Relaxed structures from a DFT study of the coincidence interface of Si-terminated NiSi2(111) with O-terminated α-quartz SiO2(0001)

They can include metastable forms and reference structures, such as a clean host or a free molecule. Learned potentials proposed many of the starting structures, and made any amorphous part.

A periodic cell (Ni37O48Si94), relaxed in r2SCAN with the first 33 atoms held:
179
Lattice="9.52 3.2978 0 -7.616 6.5957 0 -0.1649 -0.3403 27.5244" pbc="T T T"
Si -0.739 6.112 0.195
Si 3.979 2.213 0.336
Si 0.346 2.714 0.984
Si 2.35 6.122 0.952
Si 0.347 9.299 0.98
Si -5.315 5.95 1.057
Si 6.154 6.004 1.196
Ni -1.618 8.022 1.566
Ni 2.272 1.624 1.801
Ni 0.479 4.942 1.777
Ni 4.214 4.853 1.807
Ni -1.544 1.552 1.911
Ni 2.259 8.229 1.861
Ni -3.453 4.835 1.975
Si 0.386 0.519 2.417
Si 6.069 3.645 2.403
Si 4.151 7.057 2.435
Si -1.454 3.814 2.48
Si 2.314 3.779 2.501
Si -3.461 7.039 2.482
Si 0.355 7.12 2.463
Si -4.725 6.438 25.796
Si 0.007 7.894 25.789
Si -1.216 3.281 25.971
Si 3.422 4.505 26.134
O 3.299 1.285 26.399
O 0.062 6.481 26.567
O -1.65 4.631 26.768
O -0.281 2.346 26.924
O 7.673 2.518 26.865
O -5.008 5.403 27.009
O 2.869 5.795 26.954
O 3.897 3.492 27.357
Si -1.56 8.106 3.914
Si 4.194 4.788 4.039
Si 0.414 4.852 4.039
Si -1.524 1.551 4.117
Si 2.288 1.564 4.052
Si 2.272 8.146 4.091
Si -3.388 4.877 4.157
Ni 6.099 3.689 4.84
Ni 4.199 7.005 4.825
Ni 0.378 0.456 4.886
Ni -1.486 3.75 4.905
Ni 2.298 3.742 4.923
Ni 0.347 7.047 4.871
Ni -3.435 7.066 4.918
Si 0.396 2.641 5.633
Si 4.195 2.643 5.648
Si -5.339 5.926 5.596
Si 6.108 5.913 5.581
Si -1.528 5.952 5.642
Si 2.269 5.95 5.59
Si 0.383 9.226 5.616
Si 0.366 0.431 7.194
Si -1.523 3.733 7.2
Si 2.292 3.72 7.211
Si 6.099 3.7 7.162
Si -3.438 7.037 7.211
Si 0.35 7.011 7.179
Si 4.179 7.01 7.152
Ni -5.354 5.903 7.941
Ni 2.265 5.931 7.932
Ni 6.087 5.906 7.917
Ni 0.373 2.632 7.978
Ni 4.208 2.633 8.012
Ni -1.553 5.921 8.002
Ni 0.384 9.189 7.97
Si -1.538 1.502 8.696
Si 2.282 1.515 8.706
Si -3.454 4.801 8.736
Si 0.37 4.837 8.738
Si 4.171 4.841 8.709
Si -1.52 8.107 8.785
Si 2.282 8.099 8.768
Si 0.351 2.616 10.295
Si 4.195 2.608 10.332
Si -5.354 5.899 10.292
Si -1.56 5.919 10.341
Si 2.259 5.917 10.282
Si 6.072 5.891 10.262
Si 0.374 9.143 10.317
Ni -1.554 1.454 10.987
Ni 2.265 1.516 10.997
Ni 4.159 4.839 11.018
Ni -3.476 4.786 11.06
Ni 0.357 4.845 11.054
Ni -1.528 8.086 11.14
Ni 2.292 8.065 11.12
Si -1.549 3.675 11.732
Si 0.367 0.393 11.804
Si 2.243 3.718 11.786
Si 6.05 3.69 11.831
Si -3.459 6.991 11.838
Si 0.364 7.014 11.999
Si 4.197 7.008 11.98
Si -1.564 1.342 13.337
Si 4.135 4.802 13.323
Si 2.255 1.505 13.353
Si -3.381 4.782 13.515
Si 0.278 4.85 13.482
Si 2.337 8.075 13.53
Si -1.532 7.997 13.697
Ni -1.539 3.482 13.911
Ni 2.224 3.732 14.025
Ni 0.397 0.378 14.064
Ni 5.978 3.687 14.082
Ni -3.548 6.977 14.068
Ni 0.482 7.103 14.332
Ni 4.244 6.987 14.371
Ni -1.481 5.78 14.679
Si 4.071 2.514 14.831
Si 0.384 2.559 14.786
Si 2.2 5.832 14.938
Si 6.183 5.829 14.933
Si -5.344 5.92 14.926
Si 7.937 2.771 15.038
Ni 4.082 4.823 15.683
Si -1.383 3.195 16.247
Si -0.719 5.479 16.781
Si 4.081 6.76 16.792
Si 8.104 4.161 17.01
Si 3.734 3.092 17.078
O 2.912 7.666 17.514
O 0.633 5.146 17.674
O -1.602 6.453 17.73
O -0.131 0.223 17.8
O 2.262 3.031 17.791
O -4.227 3.383 17.902
O 4.681 2.136 17.988
O 6.863 4.356 18.081
Si 2.277 8.763 18.545
Si 1.332 4.046 18.651
Si -2.431 7.394 18.743
Si 6.056 5.565 18.827
O -3.648 6.51 19.317
O 0.991 8.125 19.28
O 0.224 3.13 19.41
O -6.16 5.877 19.649
O -2.412 3.137 19.689
O 2.28 4.834 19.708
O 4.941 4.803 19.707
O -1.522 7.874 19.98
Si -4.787 6.21 20.413
Si -1.005 3.279 20.469
Si -0.041 8.203 20.52
Si 3.615 4.747 20.63
O -0.835 4.745 21.111
O 7.554 3.059 21.227
O 2.596 0.918 21.332
O -4.396 4.93 21.335
O 3.626 3.359 21.443
O -0.984 2.159 21.628
O 3.655 6.008 21.62
O 0.37 7.073 21.596
Si 3.083 2.105 22.305
Si -0.26 5.741 22.25
Si 7.92 4.151 22.363
Si 4.308 7.277 22.371
O 3.092 8.137 22.968
O 0.942 5.055 23.096
O -1.539 6.136 23.142
O 4.299 1.575 23.229
O 1.79 2.564 23.161
O 6.593 4.51 23.235
O -0.465 0.284 23.341
O -4.217 3.462 23.537
Si 2.312 9.032 24.049
Si 1.154 3.756 24.051
Si -2.434 7.101 24.064
Si 5.88 5.474 24.336
O -0.324 3.463 24.629
O -3.456 6.096 24.844
O 1.301 8.044 24.841
O -6.107 6.487 24.961
O -1.408 7.961 24.987
O 4.647 4.765 25.118
O 2.173 3.978 25.276
O -2.584 2.585 25.483

A periodic cell (Ni37O48Si94), relaxed in r2SCAN with the first 33 atoms held:
179
Lattice="9.52 3.2978 0 -7.616 6.5957 0 -0.1649 -0.3403 27.5244" pbc="T T T"
Si -0.739 6.112 0.195
Si 3.979 2.213 0.336
Si 0.346 2.714 0.984
Si 2.35 6.122 0.952
Si 0.347 9.299 0.98
Si -5.315 5.95 1.057
Si 6.154 6.004 1.196
Ni -1.618 8.022 1.566
Ni 2.272 1.624 1.801
Ni 0.479 4.942 1.777
Ni 4.214 4.853 1.807
Ni -1.544 1.552 1.911
Ni 2.259 8.229 1.861
Ni -3.453 4.835 1.975
Si 0.386 0.519 2.417
Si 6.069 3.645 2.403
Si 4.151 7.057 2.435
Si -1.454 3.814 2.48
Si 2.314 3.779 2.501
Si -3.461 7.039 2.482
Si 0.355 7.12 2.463
Si -4.725 6.438 25.796
Si 0.007 7.894 25.789
Si -1.216 3.281 25.971
Si 3.422 4.505 26.134
O 3.299 1.285 26.399
O 0.062 6.481 26.567
O -1.65 4.631 26.768
O -0.281 2.346 26.924
O 7.673 2.518 26.865
O -5.008 5.403 27.009
O 2.869 5.795 26.954
O 3.897 3.492 27.357
Si -1.55 8.126 3.91
Si 2.295 1.584 4.049
Si 4.201 4.808 4.037
Si 0.423 4.878 4.036
Si -1.516 1.577 4.114
Si 2.281 8.17 4.089
Si -3.372 4.898 4.156
Ni 6.107 3.714 4.841
Ni 4.214 7.03 4.823
Ni 0.383 0.482 4.883
Ni -1.467 3.776 4.906
Ni 2.306 3.764 4.917
Ni -3.421 7.091 4.908
Ni 0.357 7.077 4.875
Si 0.41 2.665 5.638
Si 4.202 2.667 5.643
Si 6.125 5.941 5.577
Si -5.329 5.957 5.582
Si -1.516 5.98 5.64
Si 2.28 5.974 5.579
Si 0.392 9.258 5.622
Si 4.196 7.05 7.147
Si 0.378 0.472 7.189
Si 6.112 3.743 7.159
Si -1.496 3.771 7.198
Si 2.302 3.757 7.202
Si -3.421 7.08 7.198
Si 0.364 7.059 7.179
Ni -5.335 5.955 7.916
Ni 2.277 5.97 7.916
Ni 6.116 5.953 7.91
Ni 0.398 2.663 7.992
Ni 4.212 2.674 8.002
Ni -1.536 5.965 8
Ni 0.394 9.245 7.985
Si -1.513 1.558 8.72
Si 2.302 1.552 8.728
Si -3.443 4.853 8.717
Si 0.386 4.871 8.724
Si 4.197 4.885 8.68
Si 2.304 8.147 8.735
Si -1.511 8.159 8.771
Si 0.388 2.656 10.317
Si 4.218 2.672 10.321
Si -5.338 5.968 10.264
Si -1.545 5.971 10.332
Si 2.277 5.954 10.255
Si 6.121 5.959 10.251
Si 0.405 9.22 10.326
Ni -1.511 1.535 11.035
Ni 2.307 1.56 11.041
Ni -3.474 4.855 11.036
Ni 0.372 4.876 11.036
Ni 4.207 4.909 10.973
Ni 2.327 8.114 11.061
Ni -1.51 8.154 11.114
Si 2.302 3.774 11.749
Si 0.408 0.438 11.818
Si -1.542 3.755 11.761
Si 6.098 3.779 11.815
Si 0.402 7.047 11.888
Si -3.433 7.056 11.864
Si 4.199 7.053 11.944
Si 4.218 4.898 13.293
Si -1.455 1.53 13.445
Si -3.507 4.865 13.428
Si 2.215 1.59 13.491
Si 0.346 4.8 13.468
Si 2.344 8.068 13.472
Si -1.506 8.166 13.518
Ni 0.415 0.295 14.045
Ni -1.669 3.8 13.966
Ni 2.376 3.848 13.951
Ni 6.045 3.789 14.062
Ni -3.419 7.024 14.124
Ni 0.41 7.087 14.157
Ni 4.239 7.032 14.399
Ni 0.334 2.667 14.506
Si 4.12 2.591 14.793
Si 2.176 5.892 14.906
Si -5.319 5.983 14.945
Si -1.467 5.957 14.871
Si 7.953 2.742 14.965
Si 6.171 5.886 14.993
Ni 4.071 4.835 15.691
Si -1.262 2.987 16.132
Si 4.075 6.701 16.854
Si 8.109 4.068 16.973
Si 3.77 3.064 17.071
Si -0.949 5.162 17.061
O 2.911 7.599 17.589
O 0.551 5.04 17.738
O -0.13 0.145 17.782
O 2.305 2.995 17.801
O 4.715 2.004 17.884
O -4.207 3.349 17.939
O 6.87 4.305 18.047
O -1.786 6.137 18.043
Si 2.199 8.691 18.574
Si 1.357 3.98 18.68
Si 6.088 5.507 18.826
Si -2.56 7.319 18.82
O 0.84 8.08 19.204
O -3.898 6.625 19.371
O 0.299 3.044 19.488
O -2.353 3.066 19.671
O 4.98 4.739 19.718
O 2.315 4.822 19.687
O -6.342 5.797 19.78
O -1.649 7.854 20.038
Si -0.972 3.215 20.496
Si -4.946 6.163 20.493
Si -0.134 8.174 20.494
Si 3.639 4.661 20.62
O -0.827 4.689 21.13
O 7.51 3.032 21.198
O 3.584 3.222 21.344
O -4.449 4.842 21.301
O 2.455 0.797 21.508
O 0.336 7.05 21.553
O -0.995 2.111 21.665
O 3.69 5.868 21.677
Si -0.282 5.73 22.243
Si 3.034 2.057 22.327
Si 7.92 4.081 22.361
Si 4.326 7.176 22.379
O 3.117 8.011 23.02
O 0.924 5.096 23.122
O -1.573 6.14 23.109
O 4.274 1.58 23.249
O 1.775 2.61 23.168
O -0.431 0.186 23.275
O 6.621 4.417 23.284
O -4.138 3.407 23.507
Si 2.338 8.971 24.043
Si 1.142 3.791 24.063
Si -2.443 7.1 24.061
Si 5.909 5.424 24.346
O -0.336 3.477 24.627
O -3.448 6.09 24.855
O -6.094 6.47 24.937
O 1.313 8.026 24.861
O -1.399 7.955 24.971
O 4.645 4.755 25.114
O 2.16 3.99 25.29
O -2.574 2.556 25.5

A periodic cell (Ni37O48Si94), relaxed in r2SCAN with the first 33 atoms held:
179
Lattice="9.52 3.2978 0 -7.616 6.5957 0 -0.1649 -0.3403 27.5244" pbc="T T T"
Si -0.739 6.112 0.195
Si 3.979 2.213 0.336
Si 0.346 2.714 0.984
Si 2.35 6.122 0.952
Si 0.347 9.299 0.98
Si -5.315 5.95 1.057
Si 6.154 6.004 1.196
Ni -1.618 8.022 1.566
Ni 2.272 1.624 1.801
Ni 0.479 4.942 1.777
Ni 4.214 4.853 1.807
Ni -1.544 1.552 1.911
Ni 2.259 8.229 1.861
Ni -3.453 4.835 1.975
Si 0.386 0.519 2.417
Si 6.069 3.645 2.403
Si 4.151 7.057 2.435
Si -1.454 3.814 2.48
Si 2.314 3.779 2.501
Si -3.461 7.039 2.482
Si 0.355 7.12 2.463
Si -4.725 6.438 25.796
Si 0.007 7.894 25.789
Si -1.216 3.281 25.971
Si 3.422 4.505 26.134
O 3.299 1.285 26.399
O 0.062 6.481 26.567
O -1.65 4.631 26.768
O -0.281 2.346 26.924
O 7.673 2.518 26.865
O -5.008 5.403 27.009
O 2.869 5.795 26.954
O 3.897 3.492 27.357
Si -1.545 8.119 3.912
Si 4.206 4.797 4.036
Si 0.43 4.872 4.039
Si -1.509 1.568 4.117
Si 2.296 1.581 4.051
Si 2.287 8.163 4.09
Si -3.371 4.892 4.156
Ni 6.113 3.703 4.837
Ni 4.216 7.012 4.816
Ni 0.391 0.475 4.888
Ni -1.461 3.77 4.903
Ni 2.312 3.76 4.915
Ni -3.423 7.09 4.902
Ni 0.368 7.069 4.877
Si 0.42 2.659 5.641
Si 4.207 2.666 5.647
Si -5.322 5.938 5.572
Si 6.132 5.93 5.569
Si -1.514 5.978 5.626
Si 2.285 5.965 5.593
Si 0.4 9.249 5.622
Si 4.204 7.015 7.143
Si 0.398 0.454 7.201
Si 6.123 3.734 7.163
Si -1.472 3.768 7.197
Si 2.313 3.75 7.208
Si 0.372 7.048 7.188
Si -3.427 7.082 7.193
Ni -5.322 5.907 7.894
Ni 2.283 5.948 7.935
Ni 6.141 5.941 7.891
Ni 0.423 2.656 7.988
Ni 4.216 2.68 8
Ni -1.544 5.972 7.968
Ni 0.407 9.234 7.975
Si 2.321 1.518 8.702
Si -1.472 1.556 8.715
Si -3.422 4.832 8.712
Si 0.382 4.865 8.721
Si 4.211 4.883 8.7
Si 2.309 8.106 8.748
Si -1.525 8.172 8.766
Si -5.32 5.862 10.242
Si 6.198 5.95 10.228
Si 2.291 5.819 10.347
Si -1.568 6.014 10.296
Si 0.427 9.214 10.307
Si 0.549 2.72 10.38
Si 4.112 2.738 10.387
Ni 2.343 1.372 10.959
Ni -1.431 1.528 11
Ni -3.426 4.818 11.036
Ni 0.258 4.95 10.996
Ni 4.338 4.985 10.969
Ni 2.325 8.071 11.057
Ni -1.516 8.201 11.083
Si -1.509 3.723 11.737
Ni 2.326 3.743 11.679
Si 0.433 0.404 11.776
Si 6.126 3.795 11.776
Si -3.383 7.023 11.814
Si 0.392 7.079 11.843
Si 4.218 7.058 11.947
Si 4.045 4.758 13.222
Si -1.51 1.481 13.335
Si 2.336 1.629 13.261
Si 0.454 4.824 13.298
Si -3.419 4.804 13.419
Si 2.363 8.151 13.448
Si -1.482 8.167 13.479
Ni 0.443 0.458 14.032
Ni -1.492 3.697 13.972
Ni 6.011 3.787 14.029
Ni -3.372 6.984 14.079
Ni 0.463 7.116 14.117
Ni 2.249 3.745 14.184
Ni 4.236 7.066 14.364
Si 0.418 2.623 14.813
Si 4.135 2.555 14.795
Si -1.387 5.928 14.807
Si 7.971 2.775 14.941
Si 2.195 5.898 14.879
Si 6.177 5.907 14.894
Si -5.298 6.02 14.863
Ni 4.104 4.859 15.647
Si -1.412 3.053 16.273
Si 4.074 6.722 16.823
Si 8.05 4.062 16.984
Si -0.95 5.243 17.038
Si 3.767 3.125 17.059
O 2.908 7.624 17.559
O 0.533 5.081 17.736
O -0.172 0.157 17.778
O 2.299 3.056 17.792
O 4.684 2.066 17.907
O -4.227 3.347 17.933
O -1.792 6.227 17.994
O 6.812 4.275 18.061
Si 2.192 8.702 18.556
Si 1.331 4.012 18.677
Si 6.046 5.499 18.831
Si -2.572 7.373 18.817
O 0.848 8.079 19.206
O -3.884 6.637 19.374
O 0.265 3.059 19.455
O -2.382 3.043 19.674
O 4.929 4.747 19.719
O 2.266 4.841 19.715
O -6.336 5.822 19.747
O -1.648 7.884 20.034
Si -0.992 3.216 20.483
Si -4.946 6.167 20.481
Si -0.129 8.179 20.494
Si 3.598 4.669 20.635
O -0.853 4.692 21.112
O 7.526 3.034 21.203
O 3.554 3.225 21.349
O -4.465 4.835 21.283
O 2.45 0.79 21.508
O 0.326 7.044 21.545
O -0.987 2.116 21.655
O 3.668 5.87 21.696
Si -0.291 5.721 22.231
Si 3.027 2.05 22.331
Si 7.921 4.093 22.362
Si 4.313 7.184 22.378
O 3.108 8.033 23.009
O 0.919 5.074 23.096
O -1.573 6.132 23.111
O 4.278 1.576 23.239
O 1.772 2.589 23.184
O -0.44 0.205 23.293
O 6.614 4.437 23.27
O -4.152 3.42 23.51
Si 2.333 8.982 24.046
Si 1.14 3.785 24.06
Si -2.442 7.097 24.059
Si 5.903 5.434 24.342
O -0.337 3.48 24.627
O -3.45 6.092 24.852
O -6.096 6.473 24.941
O 1.312 8.027 24.859
O -1.398 7.953 24.968
O 4.645 4.758 25.113
O 2.16 3.999 25.283
O -2.575 2.561 25.494

A periodic cell (Ni37O48Si94), relaxed in r2SCAN with the first 33 atoms held:
179
Lattice="9.52 3.2978 0 -7.616 6.5957 0 -0.1649 -0.3403 27.5244" pbc="T T T"
Si -0.739 6.112 0.195
Si 3.979 2.213 0.336
Si 0.346 2.714 0.984
Si 2.35 6.122 0.952
Si 0.347 9.299 0.98
Si -5.315 5.95 1.057
Si 6.154 6.004 1.196
Ni -1.618 8.022 1.566
Ni 2.272 1.624 1.801
Ni 0.479 4.942 1.777
Ni 4.214 4.853 1.807
Ni -1.544 1.552 1.911
Ni 2.259 8.229 1.861
Ni -3.453 4.835 1.975
Si 0.386 0.519 2.417
Si 6.069 3.645 2.403
Si 4.151 7.057 2.435
Si -1.454 3.814 2.48
Si 2.314 3.779 2.501
Si -3.461 7.039 2.482
Si 0.355 7.12 2.463
Si -4.725 6.438 25.796
Si 0.007 7.894 25.789
Si -1.216 3.281 25.971
Si 3.422 4.505 26.134
O 3.299 1.285 26.399
O 0.062 6.481 26.567
O -1.65 4.631 26.768
O -0.281 2.346 26.924
O 7.673 2.518 26.865
O -5.008 5.403 27.009
O 2.869 5.795 26.954
O 3.897 3.492 27.357
Si -1.544 8.125 3.908
Si 4.212 4.806 4.037
Si 0.434 4.878 4.035
Si -1.497 1.573 4.116
Si 2.308 1.579 4.051
Si 2.289 8.166 4.089
Si -3.362 4.888 4.153
Ni 6.124 3.713 4.833
Ni 4.222 7.025 4.82
Ni 0.402 0.476 4.889
Ni -1.45 3.773 4.898
Ni 2.317 3.764 4.911
Ni -3.409 7.076 4.899
Ni 0.361 7.077 4.87
Si 0.425 2.662 5.638
Si 4.218 2.657 5.618
Si -5.312 5.947 5.59
Si 6.141 5.94 5.568
Si -1.504 5.972 5.642
Si 2.287 5.976 5.575
Si 0.409 9.255 5.622
Si 4.215 7.046 7.146
Si 0.409 0.462 7.199
Si 6.139 3.74 7.154
Si -1.465 3.765 7.193
Si 2.325 3.756 7.198
Si -3.395 7.059 7.189
Si 0.377 7.06 7.176
Ni 4.239 2.653 7.949
Ni -5.302 5.94 7.93
Ni 2.285 5.979 7.904
Ni 6.146 5.954 7.886
Ni 0.43 2.655 7.987
Ni -1.513 5.95 8.008
Ni 0.423 9.243 7.983
Si 4.217 4.874 8.628
Si 2.341 1.542 8.722
Si -1.49 1.561 8.721
Si -3.414 4.831 8.749
Si 0.419 4.864 8.735
Si 2.33 8.146 8.755
Si -1.49 8.154 8.756
Si 6.135 5.95 10.239
Si 0.44 2.658 10.319
Si 4.249 2.654 10.279
Si -5.285 5.937 10.289
Si -1.506 5.954 10.338
Si 2.313 5.967 10.257
Si 0.431 9.227 10.329
Ni 4.222 4.873 10.84
Ni -1.493 1.534 11.021
Ni 2.351 1.556 11.02
Ni -3.431 4.824 11.089
Ni 0.42 4.864 11.052
Ni 2.379 8.128 11.091
Ni -1.477 8.154 11.086
Si 0.437 0.452 11.806
Si -1.498 3.734 11.772
Si 0.449 7.067 11.849
Si 2.424 3.812 11.854
Si 6.012 3.82 11.859
Si -3.376 7.043 11.85
Si 4.224 6.919 12.062
Ni 4.16 4.902 13.249
Si -1.45 1.486 13.357
Si 2.362 1.512 13.37
Si 0.373 4.846 13.405
Si -3.428 4.848 13.479
Si -1.402 8.151 13.481
Si 2.417 8.157 13.499
Ni -1.532 3.707 14.003
Ni 0.478 0.441 14.067
Ni 2.197 3.672 14.094
Ni 6.181 3.733 14.094
Ni -3.325 7.055 14.128
Ni 0.526 7.063 14.105
Si 4.204 2.717 14.633
Ni 4.287 7.157 14.556
Si 2.38 5.851 14.65
Si 0.397 2.608 14.831
Si 6.144 5.865 14.842
Si -1.377 5.959 14.865
Si 8.052 2.724 14.966
Si -5.244 6.058 14.98
Ni 4.124 4.8 15.702
Si -1.409 3.027 16.283
Si 4.065 6.714 16.858
Si 8.065 4.034 17
Si 3.771 3.141 17.097
Si -0.941 5.202 17.067
O 2.891 7.584 17.619
O -0.156 0.149 17.812
O 4.662 1.96 17.785
O 2.318 3.033 17.843
O 0.546 5.061 17.756
O 5.296 6.613 17.955
O 6.81 4.23 18.064
O -1.81 6.138 18.05
Si 2.175 8.68 18.589
Si 1.329 3.995 18.706
Si 6.041 5.453 18.835
Si -2.605 7.327 18.792
O 0.805 8.075 19.2
O -3.938 6.636 19.359
O 0.258 3.037 19.47
O -2.392 2.988 19.693
O 4.913 4.688 19.701
O 2.252 4.826 19.752
O -6.373 5.788 19.802
O -1.701 7.906 19.995
Si -1.003 3.184 20.495
Si -4.967 6.154 20.494
Si -0.182 8.175 20.479
Si 3.599 4.647 20.645
O -0.881 4.664 21.12
O 7.484 3.023 21.203
O -4.452 4.833 21.292
O 3.553 3.209 21.367
O 2.441 0.778 21.521
O 0.27 7.031 21.522
O -0.986 2.09 21.672
O 3.702 5.855 21.693
Si -0.313 5.702 22.225
Si 3.019 2.035 22.345
Si 7.914 4.065 22.365
Si 4.335 7.171 22.382
O 3.123 7.999 23.026
O 0.913 5.068 23.08
O -1.583 6.111 23.121
O 1.764 2.58 23.194
O -0.436 0.163 23.271
O 4.272 1.561 23.25
O 6.621 4.409 23.291
O -4.123 3.408 23.506
Si 2.342 8.961 24.046
Si 1.137 3.787 24.057
Si -2.442 7.086 24.066
Si 5.912 5.421 24.349
O -0.34 3.486 24.627
O -3.446 6.082 24.864
O -6.093 6.468 24.934
O 1.319 8.018 24.868
O -1.395 7.95 24.963
O 4.646 4.757 25.115
O 2.159 4.008 25.277
O -2.572 2.551 25.503

A periodic cell (Ni37O48Si94), relaxed in r2SCAN with the first 33 atoms held:
179
Lattice="9.52 3.2978 0 -7.616 6.5957 0 -0.1649 -0.3403 27.5244" pbc="T T T"
Si -0.739 6.112 0.195
Si 3.979 2.213 0.336
Si 0.346 2.714 0.984
Si 2.35 6.122 0.952
Si 0.347 9.299 0.98
Si -5.315 5.95 1.057
Si 6.154 6.004 1.196
Ni -1.618 8.022 1.566
Ni 2.272 1.624 1.801
Ni 0.479 4.942 1.777
Ni 4.214 4.853 1.807
Ni -1.544 1.552 1.911
Ni 2.259 8.229 1.861
Ni -3.453 4.835 1.975
Si 0.386 0.519 2.417
Si 6.069 3.645 2.403
Si 4.151 7.057 2.435
Si -1.454 3.814 2.48
Si 2.314 3.779 2.501
Si -3.461 7.039 2.482
Si 0.355 7.12 2.463
Si -4.725 6.438 25.796
Si 0.007 7.894 25.789
Si -1.216 3.281 25.971
Si 3.422 4.505 26.134
O 3.299 1.285 26.399
O 0.062 6.481 26.567
O -1.65 4.631 26.768
O -0.281 2.346 26.924
O 7.673 2.518 26.865
O -5.008 5.403 27.009
O 2.869 5.795 26.954
O 3.897 3.492 27.357
Si -1.542 8.12 3.91
Si 4.208 4.8 4.037
Si 0.423 4.872 4.038
Si -1.507 1.567 4.117
Si 2.302 1.577 4.052
Si 2.287 8.151 4.088
Si -3.369 4.892 4.157
Ni 6.119 3.706 4.839
Ni 4.219 7.016 4.825
Ni 0.395 0.459 4.872
Ni -1.47 3.765 4.909
Ni 2.307 3.765 4.909
Ni -3.409 7.086 4.905
Ni 0.364 7.065 4.874
Si 0.415 2.647 5.613
Si 4.207 2.666 5.629
Si -5.312 5.942 5.575
Si 6.127 5.927 5.586
Si -1.507 5.969 5.645
Si 2.285 5.97 5.594
Si 0.4 9.243 5.626
Si 0.396 0.424 7.184
Si 6.123 3.729 7.164
Si -1.49 3.753 7.206
Si 2.295 3.762 7.196
Si 0.376 7.045 7.185
Si 4.208 7.038 7.157
Si -3.387 7.078 7.198
Ni 0.401 2.615 7.936
Ni -5.288 5.937 7.901
Ni 6.118 5.933 7.918
Ni 2.281 5.975 7.935
Ni 4.209 2.688 7.968
Ni -1.511 5.952 8.004
Ni 0.407 9.217 7.984
Si -1.51 1.512 8.714
Si 2.32 1.535 8.689
Si -3.39 4.837 8.741
Si 0.404 4.833 8.696
Si 4.175 4.892 8.71
Si 2.331 8.151 8.745
Si -1.513 8.152 8.756
Si -5.232 5.945 10.248
Si 0.383 2.559 10.256
Si 4.181 2.714 10.284
Si 6.114 5.928 10.257
Si -1.388 6.015 10.404
Si 2.17 6.026 10.354
Si 0.417 9.056 10.399
Ni -1.534 1.461 10.999
Ni 2.328 1.531 10.98
Ni 0.403 4.68 10.956
Ni 4.159 4.942 10.998
Ni -1.638 8.215 11.05
Ni 2.481 8.201 11.039
Ni -3.37 4.812 11.054
Si -1.49 3.679 11.735
Si 2.312 3.731 11.747
Si 0.413 0.449 11.782
Si 6.056 3.774 11.778
Si -3.41 7.015 11.809
Ni 0.415 7.014 11.771
Si 4.242 7.073 11.948
Si -1.496 1.487 13.336
Si 2.347 1.534 13.335
Si 4.17 4.87 13.295
Si 0.399 5.023 13.278
Si -3.409 4.802 13.432
Si -1.389 8.125 13.402
Si 2.288 8.106 13.391
Ni 0.443 0.452 14.036
Ni -1.467 3.724 13.965
Ni 2.282 3.772 13.993
Ni 6.047 3.787 14.03
Ni -3.374 6.984 14.079
Ni 0.458 7.15 14.31
Ni 4.249 7.049 14.371
Si 0.438 2.666 14.744
Si 4.178 2.564 14.766
Si -1.415 5.958 14.841
Si -3.307 2.616 14.902
Si 2.181 5.897 14.925
Si -5.32 5.982 14.854
Si 7.978 2.778 14.972
Ni 4.077 4.837 15.653
Si -1.356 3.06 16.269
Si 4.069 6.717 16.822
Si 3.746 3.085 17.037
Si 8.082 4.078 16.986
Si -0.947 5.246 17.052
O 2.921 7.626 17.573
O 0.539 5.081 17.744
O -0.149 0.165 17.789
O 2.274 3.026 17.763
O 4.673 2.052 17.902
O 5.297 6.628 17.92
O 6.831 4.282 18.05
O -1.786 6.219 18.021
Si 2.199 8.704 18.564
Si 1.34 4 18.668
Si 6.063 5.498 18.826
Si -2.574 7.371 18.827
O 0.847 8.084 19.202
O -3.887 6.637 19.384
O 0.282 3.058 19.469
O -2.366 3.056 19.657
O 4.963 4.744 19.733
O 2.302 4.823 19.684
O -6.338 5.816 19.766
O -1.652 7.9 20.036
Si -0.986 3.222 20.483
Si -4.946 6.165 20.492
Si -0.129 8.187 20.491
Si 3.618 4.663 20.627
O -0.848 4.699 21.111
O 7.531 3.042 21.199
O 3.563 3.222 21.347
O -4.46 4.833 21.291
O 2.451 0.789 21.518
O 0.325 7.051 21.543
O -0.995 2.125 21.659
O 3.665 5.869 21.685
Si -0.292 5.729 22.231
Si 3.028 2.054 22.333
Si 7.924 4.096 22.361
Si 4.312 7.178 22.377
O 3.108 8.026 23.011
O 0.915 5.085 23.101
O -1.577 6.139 23.107
O 4.275 1.582 23.249
O 1.77 2.6 23.178
O -0.433 0.206 23.287
O 6.618 4.43 23.275
O -4.154 3.411 23.508
Si 2.334 8.981 24.044
Si 1.139 3.792 24.059
Si -2.444 7.1 24.06
Si 5.905 5.429 24.343
O -0.337 3.482 24.628
O -3.449 6.091 24.853
O -6.095 6.471 24.939
O 1.31 8.03 24.857
O -1.399 7.953 24.97
O 4.647 4.753 25.115
O 2.159 4.001 25.283
O -2.575 2.56 25.495
